Relaxed structures from a DFT study of interstitial C next to interstitial H in Si (Fd-3m)

They can include metastable forms, forms that only their symmetry keeps from distorting, and reference structures, such as a clean host or a free molecule. Many lattices were held, and may come from another functional. Learned potentials proposed many of the starting structures, and made any amorphous part.

A supercell with the defect (1 C, 1 H and 64 Si atoms, charge -1), relaxed in r2SCAN:
66
Lattice="10.8884 0 0 0 0 10.8885 0 -10.8885 0" pbc="T T T"
Si 3.456 -7.361 0.554
Si 3.37 -2.064 0.642
Si 0.705 -10.182 0.682
Si 6.111 -10.213 0.681
Si 8.839 -7.491 0.686
Si 0.613 -4.776 0.737
Si 6.206 -4.763 0.714
Si 8.874 -2.012 0.753
Si 4.748 -8.803 1.988
Si 10.216 -8.849 2.038
Si 2.068 -6.116 2.008
Si 4.76 -3.412 2.015
Si 2.071 -0.668 2.037
Si 7.511 -6.126 2.069
Si 10.227 -3.386 2.108
Si 7.452 -0.684 2.076
Si 3.441 -10.217 3.41
Si 8.851 -10.217 3.405
Si 0.697 -7.484 3.374
Si 6.127 -7.505 3.394
Si 3.408 -4.767 3.398
Si 8.83 -4.743 3.401
Si 0.752 -2.05 3.438
Si 6.048 -2.016 3.427
Si 2.061 -8.847 4.741
Si 10.157 -6.154 4.699
Si 7.483 -3.362 4.721
Si 7.463 -8.887 4.766
Si 4.779 -6.129 4.754
Si 2.048 -3.472 4.818
Si 10.246 -0.68 4.755
Si 4.619 -0.814 4.884
Si 6.064 -10.255 6.08
Si 0.745 -10.244 6.129
Si 8.885 -7.558 6.097
Si 3.397 -7.477 6.123
Si 0.575 -4.816 6.059
Si 6.257 -4.83 6.063
Si 8.848 -2.022 6.102
Si 3.283 -2.479 6.564
Si 1.908 -6.177 7.407
Si 7.572 -6.177 7.449
Si 7.541 -0.589 7.441
Si 4.761 -8.857 7.462
Si 10.257 -8.878 7.473
Si 10.19 -3.388 7.467
Si 5.182 -3.515 7.608
Si 2.038 -0.734 7.554
Si 2.702 -4.25 8.383
Si 3.408 -10.211 8.845
Si 8.829 -10.127 8.84
Si 6.152 -7.497 8.789
Si 8.854 -4.761 8.842
Si 0.664 -7.511 8.854
Si 6.323 -1.95 8.858
Si 0.512 -1.927 8.887
C 4.435 -4.482 9.054
H 4.48 -3.717 9.846
Si 4.931 -5.983 10.065
Si 2.076 -8.818 10.2
Si 7.456 -8.824 10.207
Si 10.196 -6.131 10.208
Si 4.783 -0.702 10.179
Si 10.122 -0.575 10.247
Si 7.571 -3.371 10.256
Si 1.767 -3.292 10.272

A supercell with the defect (1 C, 1 H and 64 Si atoms, charge -1), relaxed in HSE06:
66
Lattice="10.8884 0 0 0 0 10.8885 0 -10.8885 0" pbc="T T T"
Si 3.458 -7.36 0.553
Si 3.37 -2.063 0.643
Si 0.705 -10.183 0.681
Si 6.112 -10.213 0.681
Si 8.839 -7.491 0.685
Si 0.612 -4.777 0.74
Si 6.203 -4.762 0.71
Si 8.875 -2.012 0.752
Si 4.749 -8.801 1.986
Si 10.217 -8.848 2.037
Si 2.07 -6.116 2.008
Si 4.763 -3.409 2.015
Si 2.073 -0.666 2.038
Si 7.51 -6.125 2.066
Si 10.227 -3.385 2.109
Si 7.454 -0.684 2.075
Si 3.445 -10.216 3.409
Si 8.852 -10.218 3.405
Si 0.697 -7.484 3.374
Si 6.128 -7.504 3.393
Si 3.411 -4.767 3.398
Si 8.828 -4.742 3.4
Si 0.753 -2.049 3.44
Si 6.046 -2.011 3.428
Si 2.062 -8.848 4.74
Si 10.156 -6.152 4.698
Si 7.482 -3.361 4.721
Si 7.465 -8.886 4.764
Si 4.78 -6.13 4.754
Si 2.05 -3.472 4.819
Si 10.246 -0.681 4.756
Si 4.611 -0.816 4.886
Si 6.064 -10.257 6.073
Si 0.746 -10.246 6.128
Si 8.887 -7.558 6.095
Si 3.398 -7.478 6.122
Si 0.577 -4.817 6.058
Si 6.258 -4.831 6.064
Si 8.849 -2.024 6.105
Si 3.266 -2.499 6.586
Si 1.905 -6.18 7.405
Si 7.575 -6.177 7.449
Si 7.54 -0.589 7.439
Si 4.765 -8.858 7.458
Si 10.258 -8.88 7.472
Si 10.196 -3.388 7.468
Si 5.181 -3.516 7.611
Si 2.04 -0.735 7.555
Si 2.69 -4.249 8.385
Si 3.411 -10.211 8.844
Si 8.827 -10.127 8.838
Si 6.152 -7.495 8.787
Si 8.857 -4.76 8.842
Si 0.663 -7.513 8.854
Si 6.322 -1.95 8.859
Si 0.514 -1.925 8.889
C 4.426 -4.479 9.055
H 4.473 -3.711 9.846
Si 4.929 -5.979 10.06
Si 2.077 -8.818 10.2
Si 7.455 -8.823 10.206
Si 10.197 -6.131 10.208
Si 4.784 -0.701 10.18
Si 10.12 -0.573 10.246
Si 7.571 -3.371 10.254
Si 1.765 -3.291 10.277

A supercell with the defect (1 C, 1 H and 64 Si atoms, charge -1), relaxed in PBEsol:
66
Lattice="10.8884 0 0 0 0 10.8885 0 -10.8885 0" pbc="T T T"
Si 3.464 -7.362 0.554
Si 3.374 -2.068 0.639
Si 0.707 -10.185 0.681
Si 6.109 -10.221 0.683
Si 8.841 -7.492 0.686
Si 0.61 -4.786 0.742
Si 6.204 -4.768 0.707
Si 8.873 -2.017 0.76
Si 10.217 -8.852 2.037
Si 4.745 -8.811 1.99
Si 2.072 -6.122 2.007
Si 4.764 -3.416 2.008
Si 2.076 -0.668 2.034
Si 7.511 -6.128 2.069
Si 10.231 -3.389 2.113
Si 7.449 -0.687 2.082
Si 3.436 -10.223 3.419
Si 8.85 -10.218 3.405
Si 0.695 -7.483 3.372
Si 6.127 -7.512 3.39
Si 3.408 -4.766 3.392
Si 8.823 -4.739 3.402
Si 0.758 -2.05 3.436
Si 6.036 -2.017 3.43
Si 2.057 -8.845 4.74
Si 10.154 -6.153 4.697
Si 4.778 -6.133 4.745
Si 7.478 -3.355 4.723
Si 7.46 -8.892 4.767
Si 2.052 -3.471 4.816
Si 10.25 -0.681 4.752
Si 4.596 -0.838 4.903
Si 6.06 -10.268 6.074
Si 0.748 -10.244 6.131
Si 8.888 -7.566 6.097
Si 3.405 -7.484 6.119
Si 0.584 -4.82 6.06
Si 6.259 -4.841 6.057
Si 8.855 -2.026 6.103
Si 3.293 -2.467 6.554
Si 1.924 -6.182 7.405
Si 7.577 -6.18 7.448
Si 7.552 -0.583 7.433
Si 4.766 -8.864 7.457
Si 10.265 -8.879 7.475
Si 10.204 -3.392 7.466
Si 5.194 -3.525 7.612
Si 2.042 -0.731 7.554
Si 2.688 -4.226 8.372
Si 3.408 -10.208 8.845
Si 8.822 -10.114 8.843
Si 6.145 -7.494 8.784
Si 8.853 -4.756 8.837
Si 0.669 -7.508 8.857
Si 0.507 -1.919 8.884
Si 6.333 -1.945 8.853
C 4.421 -4.459 9.069
H 4.475 -3.684 9.877
Si 4.919 -5.978 10.057
Si 2.079 -8.817 10.204
Si 7.444 -8.818 10.214
Si 10.193 -6.129 10.203
Si 4.785 -0.706 10.173
Si 7.57 -3.371 10.254
Si 1.757 -3.282 10.284
Si 10.111 -0.569 10.251

A supercell with the defect (1 C, 1 H and 64 Si atoms, charge -1), relaxed in RPBE:
66
Lattice="10.8884 0 0 0 0 10.8885 0 -10.8885 0" pbc="T T T"
Si 3.46 -7.364 0.556
Si 3.373 -2.066 0.641
Si 0.708 -10.184 0.683
Si 6.109 -10.217 0.684
Si 8.84 -7.492 0.687
Si 0.611 -4.783 0.741
Si 6.205 -4.767 0.71
Si 8.872 -2.014 0.756
Si 10.217 -8.85 2.039
Si 4.745 -8.809 1.992
Si 2.071 -6.12 2.008
Si 4.764 -3.414 2.012
Si 2.076 -0.668 2.037
Si 7.51 -6.129 2.07
Si 10.228 -3.387 2.109
Si 7.45 -0.686 2.081
Si 3.441 -10.224 3.419
Si 8.851 -10.218 3.405
Si 0.697 -7.483 3.373
Si 6.126 -7.51 3.393
Si 3.409 -4.767 3.393
Si 8.827 -4.741 3.4
Si 0.755 -2.049 3.434
Si 6.04 -2.016 3.431
Si 2.06 -8.846 4.741
Si 10.155 -6.153 4.698
Si 7.482 -3.358 4.722
Si 7.461 -8.892 4.767
Si 4.777 -6.132 4.75
Si 2.05 -3.47 4.813
Si 10.249 -0.68 4.754
Si 4.601 -0.834 4.901
Si 6.061 -10.266 6.076
Si 0.747 -10.243 6.13
Si 8.886 -7.562 6.097
Si 3.402 -7.481 6.122
Si 0.583 -4.817 6.06
Si 6.259 -4.837 6.057
Si 8.855 -2.025 6.103
Si 3.294 -2.462 6.546
Si 1.916 -6.183 7.407
Si 7.574 -6.179 7.449
Si 7.549 -0.586 7.436
Si 4.765 -8.862 7.459
Si 10.261 -8.878 7.474
Si 10.202 -3.39 7.467
Si 5.186 -3.516 7.605
Si 2.042 -0.73 7.551
Si 2.681 -4.228 8.367
Si 3.41 -10.209 8.845
Si 8.827 -10.12 8.843
Si 6.149 -7.497 8.787
Si 8.856 -4.757 8.838
Si 0.666 -7.511 8.858
Si 0.514 -1.922 8.885
Si 6.329 -1.946 8.856
C 4.421 -4.469 9.063
H 4.471 -3.699 9.863
Si 4.922 -5.985 10.063
Si 2.078 -8.819 10.204
Si 7.449 -8.822 10.213
Si 10.194 -6.131 10.206
Si 4.785 -0.704 10.177
Si 10.118 -0.571 10.25
Si 7.57 -3.372 10.254
Si 1.761 -3.287 10.282
